Relaxed structures from a DFT study of interstitial H near the interface of amorphous Al2O3 on amorphous In3GaZn2O8

They can include metastable forms and reference structures, such as a clean host or a free molecule. Learned potentials proposed many of the starting structures, and made any amorphous part.

A periodic cell (Al52Ga10HIn30O158Zn20, charge +1), relaxed in r2SCAN:
271
Lattice="11 0 0 0 11 0 0 0 26.1985" pbc="T T T"
O 0.352 10.07 0.212
O 7.55 9.473 0.252
In 8.246 3.514 0.409
In 2.558 3.741 0.64
O 5.551 7.151 0.62
Zn 6.957 0.236 0.828
Zn 3.618 0.335 0.784
O 9.236 5.18 1.008
Ga 5.734 5.262 1.049
In 3.481 7.45 1.107
In 9.407 9.118 1.088
O 5.987 3.19 1.159
O 1.333 7.732 1.17
O 3.857 5.213 1.419
In 0.096 6.035 1.423
Zn 0.052 2.434 1.631
O 9.187 2.236 1.722
O 3.279 9.671 1.74
O 3.297 2.04 1.911
Zn 1.345 9.722 1.961
O 1.043 3.985 2.278
O 5.848 0.111 2.434
O 9.436 7.495 2.408
O 0.862 0.795 2.564
O 8.844 10.534 2.568
Zn 8.456 5.733 2.706
In 5.328 2.122 2.797
O 6.527 5.625 2.756
O 3.957 7.256 3.172
Zn 4.108 5.179 3.416
Ga 10.318 0.112 3.5
Ga 2.337 1.55 3.463
Zn 8.866 2.738 3.538
O 0.56 6.518 3.621
O 0.223 9.446 3.616
In 4.291 9.468 3.563
O 7.157 1.975 3.942
O 9.431 4.515 4.015
Ga 10.18 7.74 4.115
In 7.259 10.707 4.145
O 4.692 3.521 4.215
O 6.148 8.934 4.229
O 3.555 0.388 4.266
In 0.633 4.442 4.321
Zn 2.312 7.124 4.268
O 10.039 1.511 4.617
In 6.391 6.888 4.553
O 2.64 5.296 4.825
O 1.759 2.583 4.875
O 8.522 7.132 5.007
O 2.937 8.728 5.192
Zn 1.167 9.493 5.342
In 6.309 2.886 5.627
O 8.83 10.171 5.568
O 6.832 4.998 5.683
O 10.829 8.11 5.896
Zn 4.3 0.523 6.036
O 6.342 0.512 5.99
In 8.937 5.018 6.052
In 3.14 3.877 6.166
O 0.081 4.835 6.322
O 5.142 6.936 6.259
In 9.122 1.048 6.469
Zn 1.153 1.58 6.485
O 4.518 2.383 6.631
O 8.13 2.966 6.757
In 8.85 8.419 6.82
O 1.224 10.653 6.827
Zn 0.371 6.57 7.053
In 3.857 8.266 7.082
Zn 5.83 5.479 7.305
O 10.615 1.866 7.559
O 4.284 10.318 7.605
O 2.094 2.839 7.697
O 9.337 6.452 7.655
O 1.758 7.776 7.842
O 7.133 8.774 7.954
In 6.397 10.788 8.004
O 4.145 4.723 8.073
Ga 0.89 9.481 8.169
O 8.312 0.573 8.393
In 3.951 2.567 8.702
In 7.747 2.78 8.846
O 10.136 9.195 8.777
O 6.797 4.849 8.926
O 5.905 1.719 8.957
In 0.352 3.022 9.057
Zn 8.626 5.602 9.242
O 4.335 8.027 9.184
O 9.422 3.855 9.682
Zn 2.274 7.54 9.778
In 6.513 8.11 9.816
O 1.763 9.681 9.797
In 3.886 10.128 9.803
O 3.203 1.109 10.011
In 4.8 5.231 10.033
In 9.25 0.081 10.157
O 6.015 10.133 10.244
O 1.82 3.737 10.327
Ga 10.12 8.069 10.306
O 10.797 1.392 10.44
O 8.472 7.204 10.404
O 0.508 6.932 10.557
Zn 1.43 0.437 10.652
O 4.583 3.29 10.739
O 7.93 1.688 10.891
Zn 5.945 1.828 10.967
O 3.193 6.336 11.023
O 5.98 6.535 11.17
Ga 2.93 2.73 11.537
O 9.813 9.509 11.518
In 1.424 5.347 11.726
In 9.243 2.96 11.825
O 3.675 9.495 11.925
Zn 7.835 6.423 12.15
O 2.055 1.255 12.322
In 4.453 7.482 12.317
Zn 5.574 10.325 12.338
O 10.837 4.056 12.352
O 7.836 4.519 12.537
O 5.354 1.151 12.654
O 2.774 4.061 12.81
O 6.188 8.604 12.78
Ga 9.911 8.92 13.287
O 9.98 1.463 13.364
O 8.65 7.552 13.538
Ga 0.805 1.392 13.623
In 2.482 9.514 13.637
O 0.63 8.409 13.71
O 0.993 5.717 13.949
Al 0.182 4.22 14.034
O 3.36 7.562 14.008
O 5.422 3.611 14.136
Al 7.065 4.17 14.062
Ga 5.937 1.74 14.283
Zn 3.662 4.315 14.41
O 7.697 2.546 14.556
In 7.128 8.699 14.595
O 1.31 10.942 14.613
O 1.018 2.865 14.716
O 6.543 10.748 14.748
O 9.391 9.892 14.815
H 9.092 3.748 14.94
O 9.656 4.548 14.933
Al 0.795 7.112 14.916
In 9.078 1.029 15.237
O 7.212 5.556 15.234
O 3.084 9.4 15.725
Al 8.901 6.006 15.822
O 10.217 7.224 15.792
Al 3.64 7.637 15.843
O 4.037 5.755 15.862
O 5.639 7.675 15.907
O 5.262 1.55 16.056
O 1.918 6.893 16.23
O 3.003 3.526 16.298
Al 9.788 8.921 16.299
Al 1.833 10.52 16.304
Al 5.748 5.844 16.363
Al 6.216 0.103 16.455
Al 1.21 2.646 16.497
O 10.358 2.128 16.625
O 8.09 8.401 16.59
Al 2.374 5.209 16.721
O 7.922 0.363 16.914
O 2.015 1.149 16.923
Al 4.532 2.874 16.999
O 0.288 9.698 16.951
O 0.663 4.311 17.072
O 5.731 4.183 17.202
O 8.855 5.127 17.365
O 5.514 9.805 17.389
Al 9.794 3.587 17.47
Al 6.543 8.238 17.483
O 8.045 2.884 17.887
O 6.632 6.395 17.928
O 3.865 7.743 17.861
Al 7.268 4.464 18.084
O 2.595 10.258 18.221
Al 4.092 9.398 18.348
Al 7.937 1.249 18.439
O 4.172 2.069 18.505
O 2.564 5.313 18.47
Al 0.835 9.628 18.699
Al 2.518 1.142 18.757
O 1.417 2.592 18.871
Al 2.72 6.975 18.968
O 6.439 0.609 19.148
Al 1.123 4.39 19.117
O 10.182 3.51 19.234
O 1.332 8.006 19.176
O 6.825 8.537 19.237
O 10.157 9.108 19.302
O 9.342 0.914 19.446
O 0.024 5.762 19.448
O 0.798 0.225 19.587
Al 10.891 1.876 19.613
Al 7.212 6.807 19.69
O 7.512 4.78 19.844
Al 10.667 7.449 19.927
Al 5.055 1.562 19.995
Al 9.431 5.058 20.02
O 8.923 6.828 20.05
O 4.527 9.372 20.139
Al 6.368 9.99 20.297
Al 9.482 10.36 20.301
O 3.338 0.885 20.436
O 3.423 6.801 20.571
O 1.823 4.344 20.931
O 5.92 6.402 20.861
O 5.922 2.852 20.971
O 7.959 10.223 21.075
O 0.433 1.916 21.334
Al 6.118 4.654 21.328
Al 4.822 7.778 21.309
O 5.567 0.38 21.392
Al 0.952 0.2 21.509
Al 3.784 10.478 21.507
O 0.15 7.427 21.641
O 2.063 9.825 21.561
O 9.834 4.646 21.68
Al 2.938 5.521 21.672
O 10.406 10.415 21.775
O 6.165 8.797 21.964
Al 1.374 3.117 22.122
O 4.356 4.584 22.21
Al 6.499 1.688 22.314
Al 1.691 8.168 22.411
Al 0.116 5.769 22.573
O 3.625 8.303 22.591
O 8.161 2.286 22.7
Al 7.544 9.581 22.669
O 7.172 4.861 22.83
O 1.895 6.328 22.842
O 2.763 2.421 23.018
Al 8.794 4.073 22.993
O 3.976 10.922 23.313
O 0.649 4.069 23.365
O 1.02 0.42 23.461
Al 4.138 3.412 23.526
O 8.958 8.899 23.494
Al 10.43 9.995 23.467
O 7.02 0.087 23.579
O 5.58 2.395 23.695
O 9.828 5.893 23.818
Al 2.652 0.873 23.904
O 0.726 8.805 23.878
O 4.98 6.431 24.07
Al 6.527 5.759 24.241
Al 4.121 7.902 24.221
Al 8.526 1.491 24.275
Al 9.224 7.379 24.449
Al 5.403 10.794 24.368
O 9.823 0.323 24.591
O 9.326 3.354 24.612
O 5.367 9.089 24.825
O 7.527 7.106 24.858
Al 0.046 3.871 24.985
O 3.997 3.391 25.306
Al 0.527 0.617 25.378
O 2.796 8.044 25.356
O 2.345 0.637 25.581
Al 5.673 2.583 25.601
O 6.569 4.594 25.575
Al 1.003 8.406 25.64
O 7.447 1.778 25.668
O 5.178 0.761 25.841
O 10.243 7.774 25.826
Al 6.527 8.207 25.841
O 0.449 2.346 25.872
O 1.008 4.97 25.982

A periodic cell (Al52Ga10HIn30O158Zn20, charge +1), relaxed in r2SCAN:
271
Lattice="11 0 0 0 11 0 0 0 26.1985" pbc="T T T"
O 7.544 9.478 0.246
O 0.328 10.064 0.208
In 8.232 3.529 0.41
In 2.555 3.753 0.647
O 5.532 7.16 0.592
Zn 6.942 0.241 0.818
Zn 3.594 0.345 0.776
O 9.219 5.195 1.006
Ga 5.729 5.28 1.044
In 3.466 7.461 1.099
In 9.397 9.105 1.081
O 5.984 3.207 1.155
O 1.317 7.733 1.153
O 3.853 5.224 1.418
In 0.09 6.031 1.422
Zn 0.046 2.434 1.633
O 9.18 2.247 1.715
O 3.272 9.678 1.737
O 3.296 2.043 1.913
Zn 1.337 9.711 1.958
O 1.035 3.994 2.269
O 5.853 0.118 2.435
O 9.451 7.494 2.413
O 0.864 0.797 2.558
O 8.856 10.521 2.573
Zn 8.458 5.735 2.719
In 5.337 2.128 2.796
O 6.523 5.649 2.752
O 3.94 7.269 3.162
Zn 4.128 5.194 3.417
Ga 10.329 0.1 3.505
Ga 2.342 1.54 3.469
Zn 8.873 2.734 3.541
O 0.573 6.52 3.624
O 0.247 9.445 3.634
In 4.288 9.462 3.567
O 7.164 1.972 3.945
O 9.442 4.513 4.016
Ga 10.197 7.742 4.127
O 4.711 3.53 4.211
O 6.156 8.929 4.211
In 7.269 10.703 4.151
O 3.551 0.374 4.278
In 0.649 4.444 4.322
Zn 2.318 7.128 4.29
O 10.044 1.502 4.614
In 6.415 6.894 4.575
O 2.658 5.295 4.825
O 1.77 2.581 4.878
O 8.542 7.134 5.019
O 2.959 8.718 5.227
Zn 1.19 9.49 5.37
In 6.324 2.882 5.633
O 8.841 10.161 5.583
O 6.851 4.997 5.686
O 10.849 8.106 5.911
Zn 4.32 0.501 6.046
O 6.354 0.493 5.997
In 8.958 5.01 6.061
In 3.159 3.88 6.17
O 0.104 4.839 6.322
O 5.176 6.948 6.287
In 9.152 1.041 6.477
Zn 1.183 1.58 6.504
O 4.528 2.373 6.618
O 8.147 2.958 6.755
In 8.873 8.415 6.851
O 1.224 10.651 6.859
Zn 0.393 6.57 7.068
In 3.884 8.26 7.13
Zn 5.864 5.481 7.321
O 10.633 1.906 7.549
O 4.304 10.311 7.629
O 2.124 2.844 7.713
O 9.362 6.442 7.665
O 1.784 7.764 7.88
O 7.174 8.757 8.02
In 6.428 10.767 8.018
O 4.174 4.72 8.074
Ga 0.924 9.473 8.208
O 8.349 0.563 8.398
In 3.993 2.555 8.694
O 10.171 9.176 8.812
O 5.942 1.712 8.935
In 7.782 2.775 8.851
O 6.83 4.827 8.928
In 0.384 3.033 9.063
O 4.367 8.032 9.245
Zn 8.639 5.607 9.254
O 9.455 3.861 9.698
Zn 2.287 7.515 9.822
O 1.798 9.677 9.835
In 6.556 8.147 9.922
In 3.929 10.131 9.854
O 3.222 1.112 10.013
In 4.819 5.219 10.043
In 9.267 0.071 10.174
Ga 10.155 8.054 10.347
O 6.051 10.185 10.261
O 10.814 1.394 10.441
O 1.808 3.737 10.383
O 8.507 7.188 10.443
O 0.538 6.922 10.631
Zn 1.45 0.442 10.659
O 4.62 3.268 10.718
O 7.961 1.689 10.895
Zn 5.972 1.753 10.943
O 3.209 6.311 11.059
O 6.019 6.484 11.187
Ga 2.975 2.72 11.53
O 9.839 9.509 11.541
In 9.313 2.947 11.81
In 1.44 5.317 11.835
O 3.722 9.52 11.977
Zn 7.88 6.359 12.171
O 2.087 1.257 12.326
In 4.483 7.477 12.308
O 10.826 4.082 12.471
Zn 5.578 10.338 12.552
O 5.339 1.202 12.669
O 7.973 4.484 12.65
O 6.255 8.572 12.7
O 2.862 4.04 12.819
O 10.01 1.446 13.341
Ga 9.927 8.929 13.31
Ga 0.84 1.433 13.619
O 8.697 7.531 13.551
In 2.472 9.507 13.638
O 0.635 8.389 13.747
O 3.394 7.576 14.005
O 1.011 5.67 14.053
O 5.57 3.735 14.181
Al 7.306 4.146 14.222
Al 0.047 4.237 14.188
Ga 5.896 1.868 14.26
Zn 3.768 4.374 14.374
In 7.144 8.609 14.573
O 1.303 10.952 14.607
O 7.655 2.445 14.729
O 1.003 2.872 14.748
O 6.387 10.584 14.662
O 9.389 9.907 14.829
Al 0.784 7.101 14.966
In 9.193 1.066 15.245
O 9.682 4.486 15.281
O 7.261 5.604 15.307
O 3.095 9.419 15.724
O 4.045 5.773 15.835
Al 3.651 7.666 15.835
Al 8.937 5.999 15.909
O 10.226 7.248 15.87
O 5.642 7.679 15.91
O 5.256 1.551 16.03
Al 6.16 0.043 16.331
O 3.035 3.527 16.292
Al 5.748 5.862 16.345
O 1.947 6.931 16.254
Al 9.775 8.944 16.319
Al 1.831 10.521 16.292
Al 1.298 2.643 16.508
O 8.082 8.418 16.614
O 10.401 2.121 16.699
Al 2.43 5.233 16.684
O 7.855 0.363 16.837
H 7.409 2.644 16.837
O 2.076 1.137 16.916
O 0.284 9.725 16.95
Al 4.524 2.861 17.011
O 0.757 4.36 17.036
Al 10 3.811 17.17
O 5.702 4.206 17.189
O 5.509 9.817 17.389
O 8.814 5.149 17.503
Al 6.532 8.255 17.491
O 7.721 2.794 17.752
O 3.896 7.755 17.864
O 6.596 6.402 17.957
Al 7.201 4.55 18.121
O 2.59 10.243 18.239
Al 7.87 1.127 18.418
O 2.638 5.322 18.445
Al 4.097 9.411 18.356
O 4.171 2.058 18.519
Al 0.833 9.62 18.691
Al 2.5 1.128 18.762
O 1.409 2.621 18.808
O 10.034 3.47 19.031
Al 2.744 6.987 18.956
Al 1.233 4.408 19.115
O 1.323 7.981 19.142
O 6.404 0.563 19.188
O 6.826 8.551 19.247
O 10.154 9.093 19.293
O 9.292 0.882 19.389
O 0.057 5.705 19.424
O 0.772 0.256 19.517
Al 10.825 1.905 19.477
Al 7.208 6.835 19.706
O 7.469 4.717 19.861
Al 9.428 4.991 19.907
Al 10.665 7.411 19.884
Al 5.027 1.545 20.023
O 8.93 6.775 19.971
O 4.514 9.366 20.147
Al 6.342 9.985 20.328
Al 9.456 10.343 20.285
O 3.298 0.881 20.45
O 3.422 6.803 20.573
O 1.86 4.332 20.91
O 5.922 6.402 20.865
O 5.895 2.833 20.985
O 7.944 10.229 21.083
O 0.396 1.952 21.232
Al 6.114 4.639 21.325
Al 4.817 7.772 21.323
Al 0.929 0.238 21.441
O 5.53 0.368 21.415
O 2.011 9.828 21.514
Al 3.744 10.452 21.519
O 9.827 4.624 21.6
O 0.124 7.424 21.602
Al 2.94 5.524 21.679
O 10.392 10.443 21.739
O 6.161 8.791 21.969
Al 1.339 3.114 22.085
O 4.353 4.584 22.216
Al 6.49 1.676 22.328
Al 1.656 8.18 22.381
Al 0.082 5.77 22.516
O 3.598 8.349 22.572
O 8.149 2.301 22.695
Al 7.53 9.596 22.681
O 7.162 4.866 22.822
O 1.865 6.336 22.814
O 2.728 2.433 23.004
Al 8.801 4.112 22.965
O 0.613 4.072 23.329
O 3.935 10.925 23.317
O 0.986 0.448 23.413
Al 10.431 10.033 23.435
Al 4.117 3.402 23.518
O 8.959 8.922 23.479
O 6.992 0.098 23.573
O 5.556 2.384 23.698
O 9.767 5.898 23.736
Al 2.611 0.882 23.886
O 0.712 8.823 23.854
O 4.974 6.48 24.006
Al 6.507 5.777 24.22
Al 4.103 7.939 24.205
Al 8.54 1.543 24.276
Al 9.208 7.389 24.415
Al 5.374 10.823 24.363
O 9.813 0.342 24.581
O 9.322 3.371 24.599
O 7.511 7.126 24.834
O 5.349 9.115 24.821
Al 0.05 3.858 24.968
O 3.977 3.395 25.3
O 2.778 8.05 25.341
Al 0.501 0.615 25.386
O 2.315 0.622 25.562
Al 5.661 2.597 25.599
O 6.542 4.614 25.56
Al 0.983 8.407 25.62
O 7.438 1.798 25.658
O 5.163 0.777 25.848
O 10.232 7.761 25.796
Al 6.513 8.223 25.825
O 0.436 2.343 25.868
O 0.996 4.966 25.964

A periodic cell (Al52Ga10HIn30O158Zn20, charge +1), relaxed in r2SCAN:
271
Lattice="11 0 0 0 11 0 0 0 26.1985" pbc="T T T"
O 0.319 10.059 0.212
O 7.531 9.473 0.251
In 8.219 3.518 0.421
O 5.525 7.156 0.61
In 2.547 3.751 0.653
Zn 6.932 0.239 0.817
Zn 3.588 0.342 0.784
O 9.217 5.184 1.005
Ga 5.721 5.273 1.05
In 3.457 7.456 1.107
In 9.386 9.102 1.089
O 5.97 3.196 1.16
O 1.308 7.729 1.163
O 3.846 5.221 1.422
In 0.085 6.024 1.432
Zn 0.042 2.426 1.636
O 9.175 2.237 1.716
O 3.269 9.673 1.739
O 3.292 2.043 1.915
Zn 1.334 9.711 1.958
O 1.031 3.986 2.275
O 5.848 0.115 2.434
O 9.447 7.489 2.419
O 0.865 0.789 2.555
O 8.855 10.521 2.572
Zn 8.458 5.73 2.716
In 5.326 2.123 2.804
O 6.524 5.641 2.754
O 3.942 7.27 3.165
Zn 4.133 5.204 3.418
Ga 10.329 0.095 3.505
Ga 2.338 1.536 3.466
Zn 8.875 2.742 3.538
O 0.576 6.518 3.627
O 0.248 9.442 3.634
In 4.295 9.462 3.564
O 7.165 1.976 3.933
O 9.45 4.518 4.015
Ga 10.202 7.743 4.129
In 7.275 10.704 4.144
O 4.715 3.542 4.215
O 6.165 8.928 4.202
O 3.56 0.38 4.271
In 0.656 4.443 4.327
Zn 2.32 7.134 4.294
O 10.058 1.514 4.594
In 6.429 6.897 4.57
O 2.662 5.303 4.825
O 1.784 2.584 4.875
O 8.552 7.142 5.025
O 2.968 8.724 5.226
Zn 1.2 9.496 5.367
In 6.342 2.886 5.625
O 8.864 10.167 5.565
O 6.866 5.002 5.678
O 10.865 8.111 5.91
Zn 4.332 0.498 6.039
O 6.364 0.489 5.979
In 3.191 3.88 6.147
In 8.973 5.02 6.06
O 0.117 4.845 6.325
O 5.193 6.954 6.283
In 9.188 1.05 6.459
Zn 1.213 1.585 6.504
O 4.549 2.37 6.606
O 8.17 2.964 6.729
In 8.89 8.427 6.85
O 1.236 10.659 6.855
Zn 0.411 6.578 7.063
In 3.906 8.265 7.129
Zn 5.89 5.491 7.314
O 10.656 1.945 7.523
O 4.323 10.307 7.612
O 2.157 2.858 7.701
O 9.386 6.458 7.659
O 1.809 7.768 7.878
O 7.2 8.758 8.034
In 6.452 10.768 7.996
O 4.206 4.727 8.069
Ga 0.961 9.481 8.209
O 8.382 0.558 8.361
In 4.03 2.572 8.682
In 7.816 2.782 8.821
O 10.205 9.19 8.809
O 5.979 1.728 8.891
O 6.866 4.829 8.911
In 0.434 3.066 9.037
Zn 8.656 5.629 9.242
O 4.39 8.048 9.261
O 9.495 3.882 9.656
Zn 2.325 7.516 9.815
O 1.83 9.687 9.836
In 3.961 10.135 9.849
O 3.279 1.113 9.977
In 4.873 5.218 10.034
In 6.596 8.199 9.965
In 9.334 0.084 10.126
O 6.072 10.245 10.222
Ga 10.193 8.066 10.344
O 10.879 1.411 10.378
O 1.873 3.758 10.372
O 8.543 7.206 10.438
Zn 1.514 0.483 10.627
O 0.578 6.938 10.641
O 4.679 3.267 10.713
O 8.006 1.682 10.837
Zn 6.012 1.648 10.886
O 3.243 6.306 11.057
O 6.053 6.492 11.169
Ga 3.046 2.767 11.529
O 9.876 9.534 11.52
In 9.336 2.978 11.723
In 1.473 5.324 11.832
O 3.731 9.539 11.999
Zn 7.906 6.348 12.144
O 2.181 1.292 12.299
In 4.505 7.49 12.284
O 10.889 4.046 12.408
O 7.999 4.478 12.584
O 6.273 8.591 12.636
O 5.367 1.245 12.653
Zn 5.526 10.358 12.698
O 2.904 4.062 12.856
O 10.091 1.415 13.174
Ga 9.912 8.971 13.285
O 8.694 7.576 13.514
Ga 0.914 1.463 13.551
In 2.454 9.467 13.631
O 0.605 8.395 13.764
O 3.419 7.54 14.001
Al 10.974 4.231 14.133
O 0.933 5.666 14.058
Ga 5.879 2.062 14.176
O 5.716 3.9 14.205
Al 7.564 4.193 14.27
Zn 3.884 4.537 14.326
O 7.692 2.38 14.636
In 7.101 8.515 14.563
O 1.301 10.964 14.563
O 0.89 2.859 14.742
O 6.252 10.434 14.657
O 9.401 9.964 14.816
O 9.439 4.482 14.981
Al 0.723 7.099 14.966
In 9.33 1.095 15.063
O 7.278 5.702 15.333
O 3.067 9.407 15.711
Al 3.626 7.646 15.849
O 5.127 1.593 15.877
O 4.037 5.769 15.884
Al 8.971 5.928 15.926
O 10.159 7.258 15.873
O 5.617 7.691 15.943
Al 5.892 0.027 16.228
O 1.905 6.91 16.231
O 2.957 3.537 16.299
Al 9.748 8.971 16.306
Al 1.804 10.526 16.263
H 7.469 1.594 16.395
Al 5.762 5.858 16.373
Al 1.221 2.647 16.504
O 8.035 8.649 16.643
O 7.578 0.672 16.741
O 10.339 2.036 16.683
Al 2.34 5.206 16.679
O 2.033 1.14 16.885
O 0.264 9.728 16.933
Al 4.481 2.886 16.967
O 0.59 4.305 17.032
O 5.713 4.179 17.203
Al 9.77 3.57 17.412
O 5.438 9.852 17.421
O 8.861 5.133 17.5
Al 6.516 8.294 17.498
O 7.99 2.883 17.872
O 6.621 6.418 17.947
O 3.834 7.743 17.868
Al 7.232 4.48 18.115
O 2.558 10.253 18.221
O 2.511 5.303 18.437
Al 4.042 9.388 18.39
Al 7.835 1.272 18.491
O 4.184 2.023 18.46
Al 2.504 1.127 18.726
Al 0.804 9.624 18.682
O 1.395 2.58 18.805
Al 2.678 6.958 18.953
Al 1.085 4.377 19.101
O 6.413 0.584 19.213
O 10.152 3.48 19.198
O 1.294 7.999 19.155
O 6.777 8.557 19.256
O 10.121 9.099 19.28
O 9.291 0.864 19.369
O 10.998 5.75 19.442
O 0.755 0.218 19.564
Al 10.858 1.852 19.556
Al 7.174 6.826 19.701
O 7.465 4.761 19.868
Al 10.632 7.44 19.911
Al 5.016 1.554 20.006
Al 9.395 5.045 19.974
O 8.888 6.821 20.031
O 4.48 9.367 20.164
Al 6.323 9.986 20.34
Al 9.436 10.336 20.291
O 3.3 0.891 20.416
O 3.384 6.789 20.557
O 1.797 4.32 20.905
O 5.884 6.403 20.865
O 5.886 2.841 20.972
O 7.925 10.227 21.094
O 0.397 1.914 21.288
Al 6.088 4.649 21.33
Al 4.778 7.77 21.318
O 5.506 0.377 21.417
Al 0.911 0.201 21.489
O 2.024 9.827 21.547
Al 3.739 10.486 21.514
O 9.8 4.643 21.644
O 0.109 7.433 21.625
Al 2.899 5.507 21.656
O 10.369 10.413 21.757
O 6.129 8.795 21.97
Al 1.327 3.108 22.105
O 4.319 4.578 22.203
Al 6.468 1.68 22.33
Al 1.651 8.165 22.402
Al 0.067 5.767 22.543
O 3.578 8.295 22.591
O 8.131 2.295 22.699
Al 7.506 9.584 22.688
O 7.138 4.864 22.829
O 1.845 6.314 22.817
O 2.72 2.423 23.013
Al 8.774 4.103 22.988
O 0.597 4.06 23.347
O 3.923 10.916 23.321
O 0.976 0.425 23.442
Al 4.099 3.411 23.525
O 8.93 8.905 23.493
Al 10.401 10.005 23.457
O 6.97 0.089 23.576
O 5.542 2.398 23.696
O 9.765 5.888 23.779
Al 2.604 0.875 23.903
O 0.694 8.807 23.869
O 4.948 6.436 24.052
Al 6.494 5.763 24.238
Al 4.089 7.905 24.22
Al 8.522 1.532 24.281
Al 9.191 7.378 24.438
Al 5.359 10.801 24.369
O 9.792 0.329 24.587
O 9.3 3.358 24.608
O 7.493 7.114 24.849
O 5.335 9.093 24.822
Al 0.029 3.856 24.983
O 3.965 3.393 25.306
Al 0.488 0.608 25.388
O 2.764 8.04 25.351
O 2.305 0.627 25.579
Al 5.647 2.59 25.601
O 6.542 4.601 25.573
Al 0.971 8.4 25.633
O 7.422 1.787 25.663
O 5.148 0.768 25.842
O 10.216 7.761 25.812
Al 6.5 8.216 25.838
O 0.415 2.335 25.87
O 0.987 4.96 25.974
